Relaxed point defects in Mg3ZnO4 (Cmmm)

Each is one defect in a periodic cell, named by the atoms that it adds and removes. Nearby atoms may have rearranged, and its site needn't be the most stable one. Unless it was free, the lattice is the bulk crystal's, which may come from another functional.

O in place of one Mg atom (Mg35O49Zn12, charge -4), relaxed in r2SCAN:
96
Lattice="5.9655 -8.44 0 5.9655 8.44 0 5.9655 0 8.9614" pbc="T T T"
Zn 9.933 0.068 0.161
O 11.546 0.763 0.928
Mg 7.197 -6.588 1.242
Mg 10.535 2.304 1.423
O 7.503 -4.185 1.493
O 4.416 -4.137 1.5
Mg 10.456 -2.344 1.457
Mg 4.464 -2.071 1.502
Mg 7.627 -2.004 1.516
O 4.547 -0.006 1.457
O 7.305 0.025 1.541
Mg 4.428 2.052 1.488
Mg 7.504 2.052 1.452
O 4.42 4.101 1.487
O 7.517 4.181 1.481
Mg 7.44 6.342 1.456
O 1.758 -0.125 1.639
O 9.944 -0.611 1.909
Mg 11.771 -0.045 2.675
O 8.985 -6.324 3.034
Mg 8.897 -4.326 2.981
Zn 6.021 -4.199 2.955
O 11.949 -2.163 2.965
O 5.949 -2.093 3.004
Mg 5.93 -0.007 2.968
O 5.973 2.084 2.981
O 8.958 2.167 2.979
O 11.931 2.172 3.047
Zn 5.975 4.175 2.974
Mg 8.952 4.23 2.976
O 8.972 6.248 3.011
O 8.836 -2.391 3.135
Zn 3.02 0 3.062
Zn 8.754 0.076 3.097
Mg 10.392 -2.116 4.411
O 4.528 -0.01 4.449
Mg 13.409 2.067 4.444
Mg 7.447 6.343 4.445
O 7.453 -4.283 4.535
O 10.432 -4.256 4.482
Mg 7.433 -2.168 4.501
O 7.371 0.002 4.481
O 10.459 0.006 4.531
O 13.383 -0.012 4.501
Mg 4.479 2.102 4.485
Mg 7.442 2.143 4.469
Mg 10.459 2.102 4.458
O 7.496 4.216 4.451
O 10.414 4.22 4.479
Mg 10.439 6.322 4.48
O 11.915 -2.082 5.932
Mg 11.922 -0.012 5.94
O 5.975 2.082 5.912
O 8.953 2.156 5.926
Mg 8.972 4.237 5.933
O 8.969 6.302 5.927
O 8.959 -6.294 5.964
Mg 8.935 -4.22 5.952
Zn 11.933 -4.184 6.005
O 5.965 -2.1 5.977
O 8.919 -2.144 5.968
Mg 5.979 -0.003 6.019
Zn 8.974 -0.02 5.971
Zn 14.852 0.002 6.002
O 11.926 2.062 5.977
Zn 11.939 4.172 5.987
O 13.541 -4.12 7.333
O 7.531 0.011 7.35
O 16.368 -0.015 7.272
O 10.338 -4.132 7.377
Mg 10.417 -2.086 7.424
O 13.323 -0.005 7.401
Mg 7.451 2.116 7.401
Mg 10.44 2.075 7.445
O 10.413 4.161 7.427
O 13.467 4.183 7.45
Mg 10.51 -6.282 7.457
Mg 7.413 -2.064 7.502
Mg 13.502 -2.045 7.456
O 10.48 -0.007 7.474
Mg 13.477 2.042 7.467
Mg 10.463 6.317 7.48
O 12.012 -5.808 8.656
Mg 8.964 -4.206 8.92
Zn 12.008 -3.988 8.947
O 14.948 -2.251 8.909
O 8.949 -2.154 8.937
O 11.942 -2.046 8.934
O 8.928 2.11 8.915
O 11.943 2.081 8.939
O 14.972 2.164 8.947
Mg 8.904 4.167 8.928
Zn 11.955 4.153 8.933
Zn 8.856 -0.023 8.954
Mg 11.987 0.001 8.951
O 11.928 6.158 8.952

O in place of one Mg atom (Mg35O49Zn12, charge +1, atomic moments summing to 0.9 μB), relaxed in r2SCAN:
96
Lattice="5.9655 -8.44 0 5.9655 8.44 0 5.9655 0 8.9614" pbc="T T T"
O 5.964 -6.204 0
Zn 5.963 -4.206 0
Zn 8.986 -0.004 0
O 8.942 2.125 0
Mg 8.943 4.217 0
Mg 7.438 -6.356 1.468
O 4.427 -4.212 1.497
O 7.501 -4.213 1.496
Mg 4.474 -2.114 1.502
Mg 7.454 -2.116 1.501
O 4.516 -0.018 1.489
O 7.412 -0.019 1.489
Mg 4.46 2.084 1.5
Mg 7.466 2.083 1.501
Mg 10.455 2.083 1.469
O 4.469 4.249 1.461
O 7.455 4.25 1.463
Mg 10.367 -2.086 1.56
O 1.596 -0.002 1.624
O 10.334 -0.004 1.619
Mg 7.524 6.356 1.56
O 8.954 -6.302 2.989
Zn 5.965 -4.227 2.977
Mg 8.944 -4.237 2.991
O 8.932 -2.161 3.004
O 5.965 -2.092 2.99
O 11.928 -2.069 2.958
Zn 3.024 0.01 3.018
Mg 5.964 -0.003 2.978
Zn 8.899 0.008 3.017
Mg 11.928 0.008 2.951
O 5.964 2.084 2.977
O 8.939 2.139 2.988
O 11.929 2.081 2.977
Zn 5.962 4.213 2.984
Mg 8.95 4.201 2.992
O 8.961 6.28 3.005
Mg 7.449 -6.325 4.475
O 7.481 -4.226 4.487
O 10.412 -4.226 4.473
Mg 4.479 -2.123 4.472
Mg 7.451 -2.124 4.473
Mg 10.442 -2.124 4.484
Mg 13.414 -2.123 4.484
O 4.494 -0.002 4.456
O 7.43 -0.004 4.458
O 10.461 -0.004 4.496
O 13.397 -0.004 4.496
Mg 4.48 2.116 4.483
Mg 7.448 2.114 4.483
Mg 10.444 2.115 4.475
O 7.477 4.215 4.47
O 10.415 4.215 4.487
Zn 8.994 0.009 5.941
Zn 14.867 0.009 5.941
O 8.941 -6.301 5.97
Mg 8.95 -4.238 5.968
Zn 11.927 -4.227 5.982
O 8.962 -2.161 5.953
O 5.964 -2.071 5.998
O 11.929 -2.092 5.966
Mg 5.968 0.005 6.006
Mg 11.929 -0.004 5.977
O 5.963 2.078 5.982
O 8.953 2.14 5.968
O 11.929 2.083 5.98
Mg 8.941 4.202 5.965
Zn 11.93 4.212 5.975
O 8.932 6.279 5.952
O 7.56 -0.005 7.337
O 16.305 -0.006 7.338
Mg 7.526 -2.085 7.396
Mg 10.368 6.353 7.396
Mg 10.455 -6.357 7.492
O 10.393 -4.213 7.465
O 13.463 -4.212 7.462
Mg 10.439 -2.114 7.456
Mg 13.419 -2.113 7.456
O 10.483 -0.018 7.469
O 13.377 -0.018 7.468
Mg 7.438 2.082 7.49
Mg 10.425 2.084 7.457
Mg 13.434 2.083 7.457
O 10.435 4.249 7.494
O 13.423 4.249 7.497
O 8.92 -2.132 8.96
O 11.929 -2.131 8.96
O 14.938 -2.133 8.959
Zn 8.904 -0.003 8.959
Mg 11.93 -0.021 8.959
O 11.93 2.043 8.959
O 8.95 2.125 8.959
Zn 11.929 4.056 8.96
Mg 8.949 4.216 8.958
O 11.928 6.531 8.957
O 11.918 7.917 8.954

O in place of one Mg atom (Mg35O49Zn12, charge -1, atomic moments summing to 0.9 μB), loosely relaxed in r2SCAN:
96
Lattice="5.9655 -8.44 0 5.9655 8.44 0 5.9655 0 8.9614" pbc="T T T"
Mg 2.991 -4.215 0
Zn 5.968 -4.207 0.001
O 6.312 6.083 0.001
Mg 7.423 -6.381 1.45
O 4.435 -4.207 1.514
O 7.502 -4.207 1.51
Mg 4.492 -2.1 1.49
Mg 7.444 -2.102 1.491
Mg 10.357 -2.052 1.539
O 4.529 0.003 1.488
O 7.407 0.004 1.487
Mg 4.456 2.094 1.499
Mg 7.475 2.099 1.502
Mg 10.475 2.091 1.454
O 4.445 4.25 1.48
O 7.506 4.206 1.503
O 1.59 -0.006 1.611
Mg 7.555 6.377 1.552
O 10.298 0.038 1.651
Mg 11.939 0.006 2.914
O 8.961 -6.271 2.994
Zn 5.97 -4.225 2.974
Mg 8.946 -4.22 2.983
O 5.967 -2.083 2.994
O 8.927 -2.145 3.004
O 11.928 -2.066 2.957
Zn 3.022 0.033 2.995
Mg 5.96 0.006 2.979
Zn 8.89 0.032 3.037
O 5.965 2.095 2.985
O 11.933 2.081 2.982
O 8.939 2.159 3.005
Zn 5.973 4.236 2.97
Mg 8.96 4.218 2.992
O 8.972 6.287 3.011
Mg 7.452 -6.313 4.462
Mg 10.445 -6.319 4.486
O 7.484 -4.21 4.482
O 10.421 -4.212 4.469
Mg 4.475 -2.104 4.479
Mg 7.454 -2.106 4.478
Mg 10.442 -2.105 4.477
Mg 13.419 -2.107 4.479
O 4.508 0.007 4.457
O 7.414 0.008 4.451
O 10.474 0.007 4.499
O 13.38 0.007 4.507
Mg 7.452 2.127 4.497
Mg 10.447 2.121 4.472
O 7.482 4.229 4.477
O 10.42 4.227 4.49
O 8.972 -2.154 5.946
Zn 14.854 0.031 5.921
O 8.938 -6.281 5.954
Mg 8.961 -4.223 5.967
Zn 11.932 -4.225 5.987
O 5.961 -2.066 5.999
O 11.931 -2.083 5.963
Mg 5.972 0.005 6.043
Zn 8.986 0.03 5.959
Mg 11.925 0.006 5.977
O 5.967 2.08 5.975
O 11.929 2.095 5.974
O 8.961 2.167 5.964
Mg 8.943 4.219 5.976
Zn 11.938 4.235 5.99
O 8.925 6.293 5.954
O 7.556 -0.003 7.345
O 16.264 0.038 7.304
O 10.4 -4.207 7.448
O 13.465 -4.205 7.45
Mg 7.553 -2.062 7.406
Mg 10.355 6.389 7.415
Mg 10.474 -6.35 7.504
Mg 10.457 -2.1 7.467
Mg 13.408 -2.1 7.465
O 10.494 0.004 7.468
O 13.37 0.005 7.47
Mg 7.42 2.062 7.508
Mg 10.421 2.095 7.459
Mg 13.44 2.1 7.456
O 10.41 4.25 7.478
O 13.474 4.207 7.455
O 11.928 -6.215 8.96
Mg 14.897 -4.215 8.959
O 9.01 -2.136 8.959
O 11.937 -2.092 8.959
O 14.874 -2.138 8.959
Zn 8.835 -0.005 8.957
Mg 11.922 -0.001 8.959
Zn 14.971 0.014 8.956
O 8.954 2.145 8.959
O 11.929 2.074 8.96
O 14.913 2.14 8.96
Zn 11.918 4.088 8.957
O 11.444 7.269 8.956

O in place of one Mg atom (Mg35O49Zn12, charge -3, atomic moments summing to 0.9 μB), loosely relaxed in r2SCAN:
96
Lattice="5.9655 -8.44 0 5.9655 8.44 0 5.9655 0 8.9614" pbc="T T T"
Zn 9.405 0.01 0.089
O 11.339 0.723 0.703
Mg 7.33 -6.456 1.347
Mg 7.44 6.353 1.449
O 4.426 -4.172 1.497
O 7.51 -4.196 1.498
Mg 10.471 -2.262 1.467
Mg 4.463 -2.085 1.492
Mg 7.536 -2.07 1.508
O 4.545 -0.005 1.464
O 7.369 0.005 1.503
Mg 4.449 2.076 1.484
Mg 7.482 2.07 1.47
Mg 10.462 2.244 1.473
O 4.426 4.147 1.492
O 7.52 4.184 1.488
O 1.678 -0.056 1.619
O 10.103 -0.441 1.873
Mg 11.858 -0.008 2.708
O 8.962 -6.31 3
Mg 8.924 -4.283 2.984
Zn 6.005 -4.209 2.955
O 5.96 -2.091 2.987
O 11.961 -2.143 2.971
Zn 3.015 -0.005 3.028
Mg 5.949 -0.005 2.964
O 5.976 2.082 2.978
O 11.927 2.103 2.989
O 8.958 2.158 2.981
Zn 5.981 4.191 2.972
Mg 8.951 4.232 2.978
O 8.969 6.266 2.996
O 8.868 -2.299 3.082
Zn 8.801 0.002 3.109
Mg 10.423 -2.112 4.429
O 4.525 -0.009 4.431
Mg 13.415 2.079 4.449
Mg 7.451 6.337 4.448
O 7.466 -4.266 4.503
O 10.429 -4.248 4.477
Mg 7.445 -2.158 4.501
Mg 4.478 -2.116 4.478
O 7.381 -0.003 4.472
O 13.376 -0.008 4.489
Mg 4.478 2.098 4.49
Mg 7.455 2.127 4.475
Mg 10.455 2.089 4.464
O 7.499 4.211 4.457
O 10.428 4.209 4.464
O 10.459 0 4.551
O 11.927 -2.084 5.95
O 5.984 2.079 5.936
O 8.964 2.153 5.938
Mg 8.974 4.232 5.945
O 8.96 6.287 5.923
O 8.955 -6.297 5.953
Mg 8.957 -4.236 5.967
Zn 11.942 -4.207 5.99
O 8.942 -2.163 5.966
O 5.972 -2.094 5.97
Mg 5.972 -0.005 6.026
Zn 8.985 -0.027 5.983
Mg 11.931 -0.007 5.953
Zn 14.863 -0.001 5.956
O 11.934 2.074 5.969
Zn 11.943 4.195 5.986
O 7.54 0.004 7.348
O 16.322 -0.029 7.274
O 10.384 -4.171 7.418
O 13.527 -4.14 7.373
Mg 10.428 -2.093 7.438
Mg 13.483 -2.063 7.443
O 13.356 -0.003 7.433
Mg 7.481 2.094 7.423
O 10.414 4.184 7.434
O 13.478 4.189 7.446
Mg 10.544 -6.386 7.524
Mg 7.421 -2.066 7.502
O 10.494 -0.007 7.482
Mg 10.45 2.086 7.453
Mg 13.471 2.065 7.456
Mg 10.483 6.353 7.489
O 12.077 -5.934 8.764
Mg 8.96 -4.214 8.927
Zn 11.974 -4.061 8.919
O 14.938 -2.182 8.932
O 8.954 -2.149 8.944
O 11.946 -2.074 8.947
Mg 11.973 -0.005 8.949
O 8.964 2.121 8.928
O 11.946 2.082 8.945
Mg 8.929 4.19 8.933
Zn 11.955 4.162 8.937
Zn 8.848 -0.013 8.952
O 14.936 2.145 8.954
O 11.937 6.159 8.956

O in place of one Zn atom (Mg36O49Zn11, charge +2), loosely relaxed in r2SCAN:
96
Lattice="5.9655 -8.44 0 5.9655 8.44 0 5.9655 0 8.9614" pbc="T T T"
O 5.977 -6.362 0
Zn 5.977 -4.25 0.01
Mg 8.941 -4.146 0.002
O 8.935 -2.105 0.001
Mg 0.061 -0.002 0.031
Zn 8.969 -0.003 0.006
O 8.936 2.1 0
Mg 8.939 4.142 0.001
Zn 5.978 4.246 0.011
O 5.977 6.36 0
Mg 6.041 -0.001 0.085
Mg 7.472 -6.381 1.485
O 4.444 -4.227 1.482
O 7.49 -4.227 1.483
Mg 4.468 -2.109 1.485
Mg 7.456 -2.118 1.508
Mg 10.448 -2.1 1.504
O 4.58 -0.002 1.522
O 7.436 -0.002 1.517
O 10.464 -0.002 1.504
Mg 4.468 2.106 1.485
Mg 7.457 2.115 1.508
Mg 10.447 2.096 1.503
O 4.443 4.223 1.482
O 7.491 4.221 1.483
Mg 7.472 6.378 1.484
O 1.394 -0.002 1.573
Zn 2.964 -0.001 2.881
O 8.954 -6.307 2.97
Zn 5.962 -4.235 2.98
Mg 8.95 -4.224 2.98
O 5.967 -2.094 2.981
O 8.943 -2.132 2.999
O 11.919 -2.098 3.005
Mg 5.99 0 3.024
Zn 8.96 0 2.968
Mg 11.922 -0.001 2.993
O 5.967 2.096 2.98
O 8.943 2.133 2.999
O 11.92 2.097 3.002
Zn 5.962 4.237 2.98
Mg 8.95 4.224 2.98
O 8.954 6.306 2.969
Mg 7.464 -6.333 4.458
O 7.479 -4.227 4.488
O 10.397 -4.224 4.494
Mg 4.461 -2.108 4.462
Mg 7.445 -2.132 4.474
Mg 10.435 -2.119 4.486
O 4.496 -0.001 4.451
O 7.409 0 4.475
O 10.468 -0.001 4.538
O 13.412 0 4.462
Mg 4.462 2.106 4.462
Mg 7.445 2.132 4.473
Mg 10.437 2.119 4.484
O 7.48 4.226 4.49
O 10.398 4.223 4.492
Mg 7.465 6.333 4.458
Mg 5.913 0.001 5.933
Zn 8.861 0 5.853
Mg 12.032 0 5.867
Zn 14.918 0 5.945
O 8.935 -6.329 5.972
Mg 8.937 -4.245 5.97
Zn 11.929 -4.237 5.964
O 5.969 -2.072 5.97
O 8.955 -2.1 6.001
O 11.895 -2.049 6.005
O 11.895 2.05 6.006
O 5.969 2.074 5.97
O 8.955 2.101 5.999
Mg 8.938 4.247 5.971
Zn 11.929 4.24 5.964
O 8.935 6.33 5.972
O 7.418 -0.001 7.418
Mg 10.443 -6.353 7.465
O 10.401 -4.258 7.464
O 13.445 -4.215 7.463
Mg 10.44 -2.241 7.473
Mg 7.463 -2.102 7.479
Mg 13.408 -2.096 7.463
O 13.314 -0.001 7.473
O 16.453 0 7.47
Mg 7.463 2.099 7.478
Mg 13.408 2.094 7.463
Mg 10.44 2.239 7.473
O 13.446 4.211 7.461
O 10.402 4.257 7.465
Mg 10.444 6.351 7.465
O 10.258 0 7.684
O 9.291 0.004 8.609
O 8.968 -2.21 8.945
O 11.903 -2.072 8.947
O 11.903 2.068 8.948
O 8.966 2.205 8.945

O in place of one Zn atom (Mg36O49Zn11, charge -2), loosely relaxed in r2SCAN:
96
Lattice="5.9655 -8.44 0 5.9655 8.44 0 5.9655 0 8.9614" pbc="T T T"
O 5.948 -6.342 0.035
Zn 5.97 -4.218 0.003
Mg 8.958 -4.2 0.005
O 2.995 -2.286 0.036
O 5.983 -2.09 0.014
O 8.951 -2.139 0.015
Mg 5.909 0 0.008
O 5.982 2.089 0.014
O 8.952 2.138 0.014
O 2.994 2.285 0.035
Zn 5.969 4.218 0.003
Mg 8.958 4.199 0.006
O 5.949 6.343 0.034
Mg 11.868 0 0.149
Mg 4.437 -2.061 1.449
Mg 4.436 2.061 1.449
Mg 7.5 -6.376 1.454
O 4.454 -4.236 1.52
O 7.487 -4.195 1.514
Mg 7.448 -2.109 1.505
Mg 10.445 -2.128 1.52
O 7.438 0 1.502
O 10.43 0 1.528
Mg 7.448 2.109 1.504
Mg 10.445 2.128 1.52
O 4.453 4.236 1.52
O 7.486 4.195 1.514
Mg 7.5 6.377 1.454
O 1.36 0 1.588
O 4.589 0 1.57
Zn 2.98 0 2.815
O 8.949 -6.297 2.989
Zn 5.976 -4.213 2.982
Mg 8.95 -4.225 2.984
O 5.981 -2.085 3.005
O 8.953 -2.133 3.001
O 11.928 -2.097 3.008
Mg 5.971 0 2.987
Zn 8.944 0 2.978
Mg 11.939 -0.001 3.023
O 5.981 2.085 3.004
O 8.953 2.134 3.001
O 11.928 2.096 3.008
Zn 5.975 4.212 2.982
Mg 8.95 4.225 2.984
O 8.95 6.298 2.989
Mg 7.47 -6.326 4.47
O 7.505 -4.222 4.482
O 10.408 -4.231 4.478
Mg 4.47 -2.118 4.46
Mg 7.465 -2.123 4.506
Mg 10.463 -2.146 4.495
O 4.486 0 4.465
O 7.434 0 4.496
O 10.506 0 4.455
O 13.405 0 4.497
Mg 4.469 2.118 4.459
Mg 7.465 2.123 4.505
Mg 10.463 2.145 4.496
O 7.505 4.222 4.481
O 10.408 4.23 4.478
Mg 7.471 6.326 4.469
Mg 5.875 0 5.884
Zn 9.107 0 5.867
O 8.956 -6.296 5.972
Mg 8.96 -4.217 5.991
Zn 11.942 -4.226 5.996
O 8.966 -2.166 5.955
O 5.96 -2.089 5.959
O 11.958 -2.105 5.958
Mg 12.005 0 5.972
Zn 14.909 0 5.954
O 5.959 2.09 5.957
O 11.958 2.105 5.958
O 8.965 2.165 5.956
Mg 8.96 4.217 5.991
Zn 11.942 4.226 5.996
O 8.956 6.296 5.972
O 10.696 -0.001 7.382
Mg 10.461 -6.342 7.471
O 10.426 -4.243 7.465
O 13.457 -4.211 7.466
Mg 13.416 -2.109 7.469
Mg 7.534 -2.03 7.541
Mg 10.388 -2.012 7.529
O 6.91 0.003 7.489
O 13.442 0 7.477
O 16.377 0 7.472
Mg 7.533 2.031 7.541
Mg 10.388 2.011 7.529
Mg 13.415 2.109 7.469
O 10.426 4.242 7.465
O 13.456 4.211 7.466
Mg 10.46 6.342 7.472
O 8.391 -0.003 7.653
Zn 14.891 0 8.951

O in place of one Zn atom (Mg36O49Zn11, charge -4), loosely relaxed in r2SCAN:
96
Lattice="5.9655 -8.44 0 5.9655 8.44 0 5.9655 0 8.9614" pbc="T T T"
Mg 8.911 -4.158 0.013
O 6.079 -2.243 0.01
O 8.936 -2.116 0.001
Mg 0.035 -0.008 0.007
Zn 8.888 -0.009 0.02
O 5.94 2.133 0.019
Mg 8.885 4.045 0.029
Zn 5.991 4.236 0.032
O 5.879 6.347 0.014
Zn 5.956 -4.25 0.058
O 2.638 -2.583 0.104
Mg 4.234 -1.879 1.217
Mg 7.496 -6.374 1.429
O 4.418 -4.31 1.491
O 7.499 -4.213 1.515
Mg 7.398 -2.083 1.513
Mg 10.409 -2.083 1.504
O 1.368 -0.005 1.541
O 7.415 -0.004 1.491
O 10.453 0.004 1.458
Mg 7.399 2.043 1.527
Mg 4.421 2.086 1.469
Mg 10.438 2.075 1.525
O 4.423 4.254 1.503
Mg 7.4 6.333 1.489
O 7.408 4.076 1.582
O 4.588 0.126 1.767
Zn 2.958 0.015 2.833
Mg 11.924 0.013 2.934
O 11.952 2.106 2.937
O 8.948 -6.249 2.983
Zn 5.935 -4.192 2.962
Mg 8.949 -4.183 2.977
O 5.99 -2.097 3.028
O 8.955 -2.115 2.992
O 11.919 -2.109 2.982
Mg 5.99 -0.01 3.028
O 8.952 2.118 3.01
Zn 5.949 4.19 3.009
Mg 8.945 4.214 2.96
O 8.923 6.302 2.963
Zn 8.948 0.01 3.106
O 5.978 2.106 3.057
O 10.565 -0.015 4.334
Mg 7.486 -6.268 4.389
O 7.546 -4.151 4.438
Mg 4.472 -2.081 4.415
O 7.38 0.001 4.444
O 13.44 0.003 4.415
Mg 7.46 6.329 4.438
O 10.406 -4.21 4.491
Mg 7.498 -2.056 4.53
Mg 10.411 -2.049 4.523
Mg 4.481 2.087 4.464
Mg 7.493 2.077 4.527
O 7.482 4.26 4.48
O 10.378 4.269 4.453
O 4.511 -0.006 4.554
Mg 10.422 2.033 4.602
Mg 12.018 0.002 5.801
O 12.088 2.296 5.776
O 8.971 -6.31 5.946
Zn 14.926 0.014 5.943
Mg 8.926 4.285 5.95
Zn 11.941 4.272 5.904
Mg 8.922 -4.246 5.974
Zn 11.939 -4.243 5.964
O 8.957 -2.194 6.03
O 5.962 -2.096 5.981
O 11.928 -2.081 5.964
Mg 5.991 -0.005 5.952
O 5.955 2.095 5.972
O 8.889 2.31 5.975
O 8.929 6.328 5.957
O 10.789 0.647 6.965
Zn 9.104 -0.068 7.113
O 13.432 -4.184 7.444
O 7.26 0.006 7.436
O 13.403 -0.005 7.424
Mg 13.337 2.077 7.397
O 13.397 4.128 7.429
Mg 10.439 -6.373 7.457
O 10.389 -4.32 7.458
Mg 10.442 -2.323 7.505
Mg 7.456 -2.162 7.547
Mg 13.398 -2.091 7.476
O 16.413 -0.002 7.47
Mg 7.469 2.123 7.471
Mg 10.363 2.349 7.495
O 10.383 4.325 7.465
Mg 10.429 6.365 7.464
O 10.011 -0.844 8.561
Mg 11.656 0.058 8.806
O 8.925 2.292 8.945
O 11.92 -6.355 8.951
O 14.882 2.072 8.952

O in place of one Zn atom (Mg36O49Zn11, charge -1, atomic moments summing to 0.9 μB), loosely relaxed in r2SCAN:
96
Lattice="5.9655 -8.44 0 5.9655 8.44 0 5.9655 0 8.9614" pbc="T T T"
O 5.931 -6.303 0.039
Zn 5.953 -4.191 0.027
Mg 8.962 -4.185 0.012
O 3.006 -2.297 0.021
O 5.973 -2.081 0.008
O 8.961 -2.122 0.008
Mg 5.896 -0.006 0.022
O 5.96 2.071 0.006
O 8.942 2.125 0.012
Zn 5.962 4.196 0.008
Mg 8.955 4.166 0.014
Mg 11.881 0.027 0.121
Mg 4.421 2.053 1.446
Mg 7.497 -6.371 1.451
O 4.441 -4.22 1.521
O 7.486 -4.189 1.507
Mg 4.444 -2.058 1.47
Mg 7.453 -2.1 1.506
Mg 10.452 -2.112 1.509
O 7.438 -0.002 1.508
O 10.438 0.007 1.517
Mg 7.441 2.099 1.506
Mg 10.44 2.13 1.524
O 4.459 4.24 1.499
O 7.479 4.198 1.5
Mg 7.497 6.387 1.453
O 1.355 0.009 1.574
O 4.581 -0.003 1.571
Zn 2.972 0.004 2.816
O 8.949 -6.296 2.983
Zn 5.976 -4.217 2.983
Mg 8.952 -4.223 2.975
O 5.983 -2.088 3.015
O 8.956 -2.132 2.994
O 11.933 -2.098 2.994
Mg 5.972 0 2.993
Zn 8.949 0.001 2.982
Mg 11.932 0.003 3.014
O 5.984 2.083 3.006
O 8.951 2.137 3.008
O 11.926 2.102 3.006
Zn 5.975 4.208 2.978
Mg 8.945 4.231 2.985
O 8.95 6.304 2.989
Mg 7.467 -6.333 4.464
O 7.5 -4.227 4.485
O 10.413 -4.237 4.469
Mg 4.475 -2.104 4.466
Mg 7.475 -2.125 4.496
Mg 10.463 -2.144 4.474
O 4.506 0.001 4.481
O 7.459 -0.004 4.533
O 10.493 -0.004 4.465
O 13.406 0.001 4.488
Mg 4.473 2.107 4.456
Mg 7.464 2.116 4.506
Mg 10.458 2.133 4.491
O 7.509 4.22 4.491
O 10.409 4.231 4.493
Mg 7.474 6.333 4.465
O 8.978 -2.18 5.945
Mg 5.899 0.004 5.909
Zn 9.098 -0.022 5.923
Mg 11.995 -0.002 5.947
Zn 14.915 0.006 5.946
O 8.954 -6.308 5.972
Mg 8.968 -4.242 5.968
Zn 11.928 -4.206 5.974
O 6.003 -2.066 5.998
O 11.952 -2.097 5.957
O 5.959 2.106 5.973
O 8.948 2.119 5.993
O 11.941 2.09 5.965
Mg 8.966 4.236 5.982
Zn 11.931 4.201 5.982
O 8.969 6.316 5.976
O 10.623 -0.01 7.361
Mg 10.447 -6.329 7.474
O 10.418 -4.236 7.464
O 13.461 -4.172 7.459
Mg 7.512 -2.219 7.495
Mg 10.423 -2.086 7.499
Mg 13.423 -2.097 7.468
O 13.406 -0.002 7.476
O 16.421 0.013 7.478
O 7.079 0.25 7.488
Mg 10.389 2.052 7.522
Mg 13.407 2.093 7.468
Mg 7.476 2.229 7.53
O 10.429 4.246 7.463
O 13.46 4.177 7.461
Mg 10.463 6.349 7.474
O 8.341 -0.325 7.823
Zn 14.894 0.005 8.956
O 8.937 2.276 8.959
O 11.953 6.376 8.953

O in place of one Zn atom (Mg36O49Zn11, charge -3, atomic moments summing to 0.9 μB), loosely relaxed in r2SCAN:
96
Lattice="5.9655 -8.44 0 5.9655 8.44 0 5.9655 0 8.9614" pbc="T T T"
Zn 5.965 -4.235 0.04
Mg 8.928 -4.173 0.011
O 8.93 -2.125 0.004
Mg 0.056 -0.001 0.002
Zn 8.894 -0.005 0.011
O 5.95 2.12 0.026
O 8.93 2.093 0
Mg 8.908 4.077 0.031
Zn 5.989 4.237 0.02
O 5.922 6.356 0.017
O 2.765 -2.515 0.177
Mg 4.307 -1.974 1.341
Mg 7.5 -6.379 1.437
O 4.443 -4.286 1.501
O 7.482 -4.188 1.502
Mg 7.405 -2.075 1.503
Mg 10.419 -2.086 1.5
O 7.42 -0.004 1.504
O 10.447 0.002 1.479
Mg 4.421 2.082 1.462
Mg 7.407 2.056 1.519
Mg 10.443 2.081 1.511
O 4.43 4.256 1.507
Mg 7.412 6.35 1.52
O 1.363 -0.002 1.564
O 7.423 4.114 1.567
O 4.588 0.056 1.68
Zn 2.959 0.01 2.835
O 8.947 -6.263 2.982
Zn 5.948 -4.194 2.968
Mg 8.944 -4.19 2.976
O 5.966 -2.092 3.008
O 8.947 -2.119 2.99
O 11.915 -2.099 3.003
Mg 5.978 -0.003 3.021
Mg 11.914 0.015 2.965
O 5.963 2.094 3.037
O 8.95 2.13 3.006
O 11.936 2.107 2.967
Zn 5.949 4.192 3
Mg 8.943 4.218 2.97
O 8.926 6.299 3
Zn 8.938 0.012 3.068
Mg 7.477 -6.284 4.424
Mg 4.465 -2.096 4.446
O 10.518 0.003 4.41
O 13.425 0.008 4.438
O 7.526 -4.176 4.454
O 10.403 -4.207 4.49
Mg 7.473 -2.075 4.514
Mg 10.427 -2.072 4.493
O 4.5 0 4.525
O 7.402 -0.001 4.466
Mg 4.471 2.101 4.469
Mg 7.474 2.082 4.517
Mg 10.443 2.095 4.522
O 7.49 4.232 4.492
O 10.388 4.239 4.468
Mg 7.464 6.326 4.466
Mg 12.028 0.034 5.849
Zn 14.927 0.01 5.949
O 12.026 2.224 5.855
O 8.96 -6.294 5.958
Mg 8.928 -4.228 5.979
Zn 11.943 -4.246 5.97
O 8.962 -2.153 5.986
O 5.96 -2.094 5.97
O 11.934 -2.08 5.965
Mg 5.96 -0.002 5.956
O 5.949 2.105 5.969
O 8.927 2.207 5.981
Mg 8.939 4.249 5.97
Zn 11.96 4.265 5.957
O 8.939 6.309 5.97
Zn 9.03 -0.015 6.473
O 10.783 0.435 7.147
O 7.272 0.029 7.388
O 13.438 -0.004 7.424
Mg 13.366 2.075 7.443
Mg 10.443 -6.36 7.461
O 10.4 -4.273 7.467
O 13.43 -4.184 7.461
Mg 10.462 -2.249 7.455
Mg 13.411 -2.078 7.473
O 16.413 -0.001 7.473
Mg 7.489 2.077 7.509
Mg 10.404 2.253 7.5
O 13.437 4.168 7.458
O 10.4 4.285 7.464
Mg 10.451 6.354 7.465
Mg 7.548 -2.038 7.597
O 9.643 -0.794 8.381
Mg 11.608 -0.001 8.89
O 11.922 -6.356 8.96
O 11.941 -2.115 8.955
O 8.94 2.289 8.958
